Relaxed crystal structures

SnBrCl (Pnma), relaxed in rev-vdW-DF2:
{"group": "Pnma", "cell": {"a": 8.249, "b": 4.194, "c": 9.806}, "sites": [["Sn", "4c", 0.1479, 0.25, 0.1613], ["Br", "4c", -0.0016, 0.25, 0.6728], ["Cl", "4c", 0.3459, 0.25, 0.4458]]}

SnCl4 (P-43m), relaxed in rev-vdW-DF2:
{"group": "P-43m", "cell": {"a": 5.344}, "sites": [["Sn", "1a", 0, 0, 0], ["Cl", "4e", 0.2506, 0.2506, 0.2506]]}

SnCl4 (P-43m), relaxed in r2SCAN+rVV10:
{"group": "P-43m", "cell": {"a": 5.288}, "sites": [["Sn", "1a", 0, 0, 0], ["Cl", "4e", 0.2511, 0.2511, 0.2511]]}

SnCl2F2 (I4/mmm), relaxed in rev-vdW-DF2:
{"group": "I4/mmm", "cell": {"a": 4.202, "c": 13.746}, "sites": [["Sn", "2a", 0, 0, 0], ["F", "4c", 0, 0.5, 0], ["Cl", "4e", 0, 0, 0.1675]]}

SnCl2F2 (Cmce), relaxed in rev-vdW-DF2:
{"group": "Cmce", "cell": {"a": 13.887, "b": 5.757, "c": 5.756}, "sites": [["Sn", "4a", 0, 0, 0], ["Cl", "8d", 0.1658, 0, 0], ["F", "8f", 0, 0.1824, 0.3176]]}

SnCl3F (P63/m), relaxed in rev-vdW-DF2:
{"group": "P6_3/m", "cell": {"a": 8.714, "c": 4.238}, "sites": [["Sn", "2c", "1/3", "2/3", 0.25], ["F", "2d", "1/3", "2/3", 0.75], ["Cl", "6h", 0.2858, 0.3809, 0.25]]}

SnCl2F2 (P2/c), relaxed in rev-vdW-DF2:
{"group": "P2/c", "cell": {"a": 5.811, "b": 7.555, "c": 5.261, "beta": 100}, "sites": [["Sn", "2e", 0, 0.1455, 0.25], ["F", "4g", 0.1785, 0.0744, -0.0476], ["Cl", "4g", 0.2815, 0.3311, 0.4712]]}

SnCl2F2 (Immm), relaxed in rev-vdW-DF2:
{"group": "Immm", "cell": {"a": 12.656, "b": 5.54, "c": 3.431}, "sites": [["Sn", "2a", 0, 0, 0], ["Cl", "4e", 0.1815, 0, 0], ["F", "4h", 0, 0.2341, 0.5]]}
